Relaxed surfaces of RaZrO3 (Pm-3m)

Miller indices refer to the conventional cell with roughly a = 4.2 Å. A slab's termination, or an adsorbate's site, needn't be the most stable one. Unless it was free, the lattice is the bulk crystal's, which may come from another functional.

A (100) slab (12 O, 4 Ra and 4 Zr atoms), relaxed in r2SCAN with the first 10 atoms held:
20
Lattice="4.2451 0 0 0 4.2451 0 0 0 30.7778" pbc="T T F"
O 2.123 0 12.205
O 0 2.123 12.205
Zr 2.123 2.123 12.205
Ra 0 0 14.328
O 2.123 2.123 14.328
O 2.123 0 16.45
O 0 2.123 16.45
Zr 2.123 2.123 16.45
Ra 0 0 18.573
O 2.123 2.123 18.573
O 2.123 0 8.014
O 0 2.123 8.014
Zr 2.123 2.123 8.065
Ra 0 0 9.988
O 2.123 2.123 10.059
O 2.123 0 20.739
O 0 2.123 20.739
Zr 2.123 2.123 20.749
Ra 0 0 22.731
O 2.123 2.123 22.788

A (100) slab (24 O, 8 Ra and 8 Zr atoms), relaxed in r2SCAN:
40
Lattice="4.2451 0 0 0 8.4902 0 0 0 32.9003" pbc="T T F"
O 2.123 6.674 8.018
Ra 0 8.207 8.057
O 0 2.056 9.894
Zr 2.123 6.226 9.916
O 2.123 0.098 9.975
O 0 6.464 10.111
Zr 2.123 2.138 10.227
O 2.123 4.207 10.17
O 2.123 2.098 12.182
Ra 0 4.309 12.174
O 2.123 6.399 12.221
Ra 0 8.413 12.162
O 2.123 0.007 14.337
O 0 2.132 14.298
O 2.123 4.243 14.314
O 0 6.365 14.341
Zr 2.123 6.371 14.282
Zr 2.123 2.12 14.376
O 2.123 2.126 16.435
Ra 0 4.246 16.448
Ra 0 0.001 16.453
O 2.123 6.371 16.466
Zr 2.123 6.365 18.525
O 0 2.12 18.559
Zr 2.123 2.126 18.619
O 2.123 4.252 18.563
O 0 6.377 18.602
O 2.123 8.488 18.586
Ra 0 0.064 20.727
O 2.123 2.154 20.679
Ra 0 4.168 20.739
O 2.123 6.343 20.718
Zr 2.123 6.383 22.674
O 2.123 8.452 22.73
O 0 2.219 22.789
O 2.123 4.343 22.925
Zr 2.123 1.981 22.984
O 0 6.301 23.006
Ra 0 3.962 24.844
O 2.123 2.429 24.882

A (110) slab (30 O, 10 Ra and 10 Zr atoms), relaxed in r2SCAN:
50
Lattice="6.0034 0 0 0 8.4902 0 0 0 30.9286" pbc="T T F"
O 1.31 2.123 8.316
O 4.693 6.368 8.316
Ra 0 0 9.333
Ra 0 4.245 9.333
O 3.002 0 9.5
Zr 2.771 2.123 9.544
O 3.002 4.245 9.5
Zr 3.232 6.368 9.544
O 4.683 2.123 10.781
O 1.32 6.368 10.781
O 1.634 2.123 11.151
O 4.369 6.368 11.151
Zr 5.954 2.123 12.443
Zr 0.049 6.368 12.443
O 0 0 12.45
Ra 3.002 0 12.492
O 0 4.245 12.45
Ra 3.002 4.245 12.492
O 4.462 2.123 13.92
O 1.541 6.368 13.92
O 1.463 2.123 13.998
O 4.541 6.368 13.998
Ra 0 0 15.464
O 3.002 0 15.464
Zr 2.946 2.123 15.464
Ra 0 4.245 15.464
O 3.002 4.245 15.464
Zr 3.058 6.368 15.464
O 1.463 2.123 16.931
O 4.541 6.368 16.931
O 4.462 2.123 17.008
O 1.541 6.368 17.008
Ra 3.002 0 18.436
Ra 3.002 4.245 18.436
O 0 0 18.478
Zr 5.954 2.123 18.486
O 0 4.245 18.478
Zr 0.049 6.368 18.486
O 1.634 2.123 19.778
O 4.369 6.368 19.778
O 4.683 2.123 20.147
O 1.32 6.368 20.147
O 3.002 0 21.429
Zr 2.771 2.123 21.385
O 3.002 4.245 21.429
Zr 3.232 6.368 21.385
Ra 0 0 21.596
Ra 0 4.245 21.596
O 1.31 2.123 22.613
O 4.693 6.368 22.613

A (310) slab (48 O, 16 Ra and 16 Zr atoms), relaxed in r2SCAN:
80
Lattice="8.4902 0 0 0 13.4241 0 0 0 26.6593" pbc="T T F"
O 2.123 4.542 8.178
O 2.123 11.026 8.17
O 4.36 2.698 8.48
O 8.376 2.698 8.48
Zr 2.123 2.704 8.659
Ra 0.131 9.37 8.719
Ra 4.114 9.37 8.719
Zr 6.368 2.407 8.828
O 6.368 7.309 9.3
O 2.123 7.644 9.333
O 2.123 0.661 9.378
O 6.368 0.606 9.525
Ra 0.099 5.455 9.748
Ra 4.146 5.455 9.748
Zr 2.123 12.087 9.783
O 4.299 11.954 10.016
O 8.436 11.954 10.016
Zr 6.368 12.061 10.238
O 6.368 10.017 10.326
O 6.368 3.431 10.481
O 2.123 3.217 10.618
O 2.123 10.105 10.833
Zr 6.368 8.002 11.18
Zr 2.123 8.078 11.326
O 4.252 8.085 11.284
O 8.483 8.085 11.284
Ra 0.093 1.267 11.357
Ra 4.152 1.267 11.357
O 2.123 5.97 11.808
O 6.368 6.042 11.973
O 6.368 12.589 12.121
O 2.123 12.824 12.093
O 0.009 3.993 12.551
Zr 2.123 4.032 12.556
O 4.236 3.993 12.551
Zr 6.368 4.053 12.624
Ra 0.084 10.688 12.725
Ra 4.161 10.688 12.725
O 6.368 1.966 13.228
O 6.368 8.838 13.238
O 2.123 2.061 13.431
O 2.123 8.614 13.421
Ra 4.329 6.763 13.935
Ra 8.406 6.763 13.935
Zr 2.123 13.399 14.036
O 4.254 0.034 14.109
O 8.481 0.034 14.109
Zr 6.368 13.419 14.103
O 2.123 4.862 14.539
O 6.368 4.628 14.566
O 2.123 11.409 14.686
O 6.368 11.482 14.851
Ra 4.338 2.76 15.302
Ra 8.397 2.76 15.302
Zr 6.368 9.373 15.333
O 0.007 9.367 15.375
O 4.238 9.367 15.375
Zr 2.123 9.449 15.48
O 6.368 7.346 15.826
O 6.368 0.81 16.041
O 2.123 0.596 16.179
O 2.123 7.435 16.333
Zr 2.123 5.39 16.422
O 0.054 5.497 16.644
O 4.191 5.497 16.644
Zr 6.368 5.364 16.877
Ra 4.344 11.997 16.911
Ra 8.391 11.997 16.911
O 2.123 3.422 17.135
O 6.368 3.366 17.281
O 6.368 9.808 17.326
O 2.123 10.142 17.359
Zr 2.123 1.62 17.831
Ra 4.376 8.081 17.941
Ra 8.359 8.081 17.941
Zr 6.368 1.324 18.001
O 0.115 1.329 18.179
O 4.13 1.329 18.179
O 6.368 6.425 18.489
O 6.368 12.91 18.482

A (211) slab (18 O, 6 Ra and 6 Zr atoms), relaxed in r2SCAN:
30
Lattice="6.0034 0 0 0 7.3527 0 0 0 26.3183" pbc="T T F"
O 5.9 7.223 7.63
Ra 5.888 2.238 8.63
O 2.922 2.201 9.018
Zr 5.901 6.013 9.066
O 1.437 4.855 9.569
O 4.357 4.865 9.574
Zr 2.899 3.567 10.381
O 5.903 0.022 10.524
Ra 2.899 0.002 10.606
O 1.386 2.453 11.446
O 4.42 2.459 11.451
O 2.902 4.914 12.279
Zr 5.902 1.29 12.352
Ra 5.901 4.836 12.377
O 1.401 0 13.16
O 4.402 0 13.158
Ra 2.899 2.517 13.942
O 5.903 2.439 14.039
Zr 2.9 6.062 13.966
O 1.418 4.894 14.867
O 4.388 4.899 14.872
Ra 5.901 7.351 15.712
O 2.901 7.331 15.795
Zr 5.901 3.786 15.938
O 1.356 2.488 16.744
O 4.439 2.498 16.749
Zr 2.899 1.34 17.252
O 5.924 5.152 17.3
Ra 2.886 5.115 17.689
O 2.898 0.129 18.688
